Relaxed point defects in HfTi4N4 (I4/m)

Each is one defect in a periodic cell, named by the atoms that it adds and removes. Nearby atoms may have rearranged, and its site needn't be the most stable one. Unless it was free, the lattice is the bulk crystal's, which may come from another functional.

One interstitial Cl atom (ClHf8N32Ti32), relaxed in r2SCAN with the lattice free:
73
Lattice="-6.8707 6.8707 0 6.8707 6.8707 0 0 -6.8707 -8.4679" pbc="T T T"
N -1.345 -2.737 -6.354
Ti -2.168 -0.732 -6.356
Ti 2.172 0.723 -6.356
N 4.141 1.343 -6.354
Ti 6.145 2.166 -6.356
N 1.35 2.728 -6.354
Ti 0.73 4.696 -6.356
N 2.735 5.518 -6.354
Ti 0.75 -2.168 -6.337
N 2.739 -1.344 -6.346
Ti -4.705 0.743 -6.337
N -2.734 1.335 -6.346
Ti -0.745 2.159 -6.337
N -5.529 2.732 -6.346
Hf -3.433 3.431 -6.279
N -1.337 4.129 -6.346
Ti -2.161 6.119 -6.337
Hf 3.438 3.431 -5.984
N 0.701 -2.086 -4.243
N -2.079 -0.703 -4.234
Hf 0.002 -0.004 -4.239
N 2.084 0.694 -4.234
Ti -2.697 1.253 -4.25
Ti 4.174 1.253 -4.228
N -0.696 2.077 -4.243
Ti -5.611 2.695 -4.25
Ti 1.26 2.695 -4.228
Ti -1.255 4.167 -4.25
Ti 5.615 4.167 -4.228
N 0.701 4.784 -4.234
Ti -4.169 5.608 -4.25
Ti 2.701 5.608 -4.228
N -2.079 6.168 -4.243
Hf 0.002 6.866 -4.239
N 2.084 7.565 -4.243
N -0.696 8.948 -4.234
Hf -3.433 3.431 -2.494
Hf 3.438 3.431 -2.199
Ti 2.166 0.743 -2.141
N -2.73 1.343 -2.124
Ti -0.725 2.166 -2.121
N 1.342 2.732 -2.131
N -1.345 4.134 -2.124
N 5.533 4.129 -2.131
Ti -6.141 4.696 -2.121
Ti 0.75 4.703 -2.141
N -4.136 5.518 -2.124
N 2.739 5.526 -2.131
Ti -2.168 6.139 -2.121
Ti 4.709 6.119 -2.141
Ti 2.172 7.594 -2.121
N -2.734 8.206 -2.131
Ti -0.745 9.03 -2.141
N 1.35 9.599 -2.124
N -0.712 2.105 -0.005
Ti 1.313 2.684 -0.005
Cl -3.433 3.431 -0.005
Ti -1.115 4.207 -0.005
N 0.772 4.79 -0.005
Ti 2.69 5.556 -0.005
Ti -4.209 5.749 -0.005
N 4.797 6.096 -0.005
N -2.107 6.152 -0.005
Hf -6.868 6.866 -0.005
Hf 0.002 6.866 -0.005
N -4.792 7.636 -0.005
N 2.112 7.58 -0.005
Ti 4.214 7.984 -0.005
Ti -2.686 8.177 -0.005
N -0.768 8.942 -0.005
Ti 1.12 9.526 -0.005
Ti -1.308 11.049 -0.005
N 0.717 11.628 -0.005
